Relaxed crystal structures

YHfN2 (R-3m), relaxed in r2SCAN:
{"group": "R-3m", "cell": {"a": 3.308, "c": 32.72}, "sites": [["Y", "6c", 0, 0, 0.3765], ["Hf", "6c", 0, 0, 0.1271], ["N", "3a", 0, 0, 0], ["N", "3b", 0, 0, 0.5], ["N", "6c", 0, 0, 0.2432]]}

LaHfN2 (R-3m), relaxed in r2SCAN:
{"group": "R-3m", "cell": {"a": 3.367, "c": 35.363}, "sites": [["La", "6c", 0, 0, 0.3779], ["Hf", "6c", 0, 0, 0.1287], ["N", "3a", 0, 0, 0], ["N", "3b", 0, 0, 0.5], ["N", "6c", 0, 0, 0.2343]]}

LaHfN2 (R-3m), relaxed in PBEsol:
{"group": "R-3m", "cell": {"a": 3.342, "c": 35.018}, "sites": [["La", "6c", 0, 0, 0.3782], ["Hf", "6c", 0, 0, 0.1288], ["N", "3a", 0, 0, 0], ["N", "3b", 0, 0, 0.5], ["N", "6c", 0, 0, 0.235]]}

LaHfN2 (P63/mmc), relaxed in r2SCAN:
{"group": "P6_3/mmc", "cell": {"a": 3.359, "c": 23.964}, "sites": [["La", "4f", "1/3", "2/3", 0.0658], ["Hf", "4e", 0, 0, 0.1897], ["N", "2a", 0, 0, 0], ["N", "2c", "1/3", "2/3", 0.25], ["N", "4f", "1/3", "2/3", 0.6477]]}

LaCeN2 (R-3m), relaxed in r2SCAN:
{"group": "R-3m", "cell": {"a": 3.659, "c": 36.023}, "sites": [["La", "6c", 0, 0, 0.3755], ["Ce", "6c", 0, 0, 0.1258], ["N", "3a", 0, 0, 0], ["N", "3b", 0, 0, 0.5], ["N", "6c", 0, 0, 0.2442]]}

CeThN2 (R-3m), relaxed in r2SCAN:
{"group": "R-3m", "cell": {"a": 3.639, "c": 35.498}, "sites": [["Th", "6c", 0, 0, 0.3759], ["Ce", "6c", 0, 0, 0.126], ["N", "3a", 0, 0, 0], ["N", "3b", 0, 0, 0.5], ["N", "6c", 0, 0, 0.2508]]}

CeSmN2 (R-3m), relaxed in r2SCAN:
{"group": "R-3m", "cell": {"a": 3.579, "c": 35.089}, "sites": [["Sm", "6c", 0, 0, 0.3741], ["Ce", "6c", 0, 0, 0.1243], ["N", "3a", 0, 0, 0], ["N", "3b", 0, 0, 0.5], ["N", "6c", 0, 0, 0.2488]]}

SmUN2 (R-3m), relaxed in r2SCAN:
{"group": "R-3m", "cell": {"a": 3.489, "c": 35.046}, "sites": [["Sm", "6c", 0, 0, 0.3744], ["U", "6c", 0, 0, 0.1257], ["N", "3a", 0, 0, 0], ["N", "3b", 0, 0, 0.5], ["N", "6c", 0, 0, 0.2466]]}

CeYN2 (R-3m), relaxed in r2SCAN:
{"group": "R-3m", "cell": {"a": 3.518, "c": 34.688}, "sites": [["Y", "6c", 0, 0, 0.3733], ["Ce", "6c", 0, 0, 0.1236], ["N", "3a", 0, 0, 0], ["N", "3b", 0, 0, 0.5], ["N", "6c", 0, 0, 0.252]]}

GdScN2 (R-3m), relaxed in r2SCAN:
{"group": "R-3m", "cell": {"a": 3.351, "c": 32.918}, "sites": [["Gd", "6c", 0, 0, 0.3782], ["Sc", "6c", 0, 0, 0.1282], ["N", "3a", 0, 0, 0], ["N", "3b", 0, 0, 0.5], ["N", "6c", 0, 0, 0.2439]]}

CeGdN2 (R-3m), relaxed in r2SCAN:
{"group": "R-3m", "cell": {"a": 3.55, "c": 34.896}, "sites": [["Gd", "6c", 0, 0, 0.3738], ["Ce", "6c", 0, 0, 0.124], ["N", "3a", 0, 0, 0], ["N", "3b", 0, 0, 0.5], ["N", "6c", 0, 0, 0.2506]]}

Ce4N3 (Pm-3m), relaxed in r2SCAN:
{"group": "Pm-3m", "cell": {"a": 5.056}, "sites": [["Ce", "1a", 0, 0, 0], ["Ce", "3c", 0, 0.5, 0.5], ["N", "3d", 0.5, 0, 0]]}

CeSmN2 (R-3m), relaxed in PBEsol:
{"group": "R-3m", "cell": {"a": 3.535, "c": 34.626}, "sites": [["Sm", "6c", 0, 0, 0.3743], ["Ce", "6c", 0, 0, 0.1248], ["N", "3a", 0, 0, 0], ["N", "3b", 0, 0, 0.5], ["N", "6c", 0, 0, 0.2479]]}

CeSmN2 (R-3m), relaxed in r2SCAN:
{"group": "R-3m", "cell": {"a": 3.577, "c": 17.537}, "sites": [["Sm", "3a", 0, 0, 0], ["Ce", "3b", 0, 0, 0.5], ["N", "6c", 0, 0, 0.2484]]}

CeSmN2 (I41/amd), relaxed in r2SCAN:
{"group": "I4_1/amd", "origin": 2, "cell": {"a": 5.062, "c": 10.113}, "sites": [["Sm", "4a", 0, 0.75, 0.125], ["Ce", "4b", 0, 0.25, 0.375], ["N", "8e", 0, 0.25, 0.1288]]}
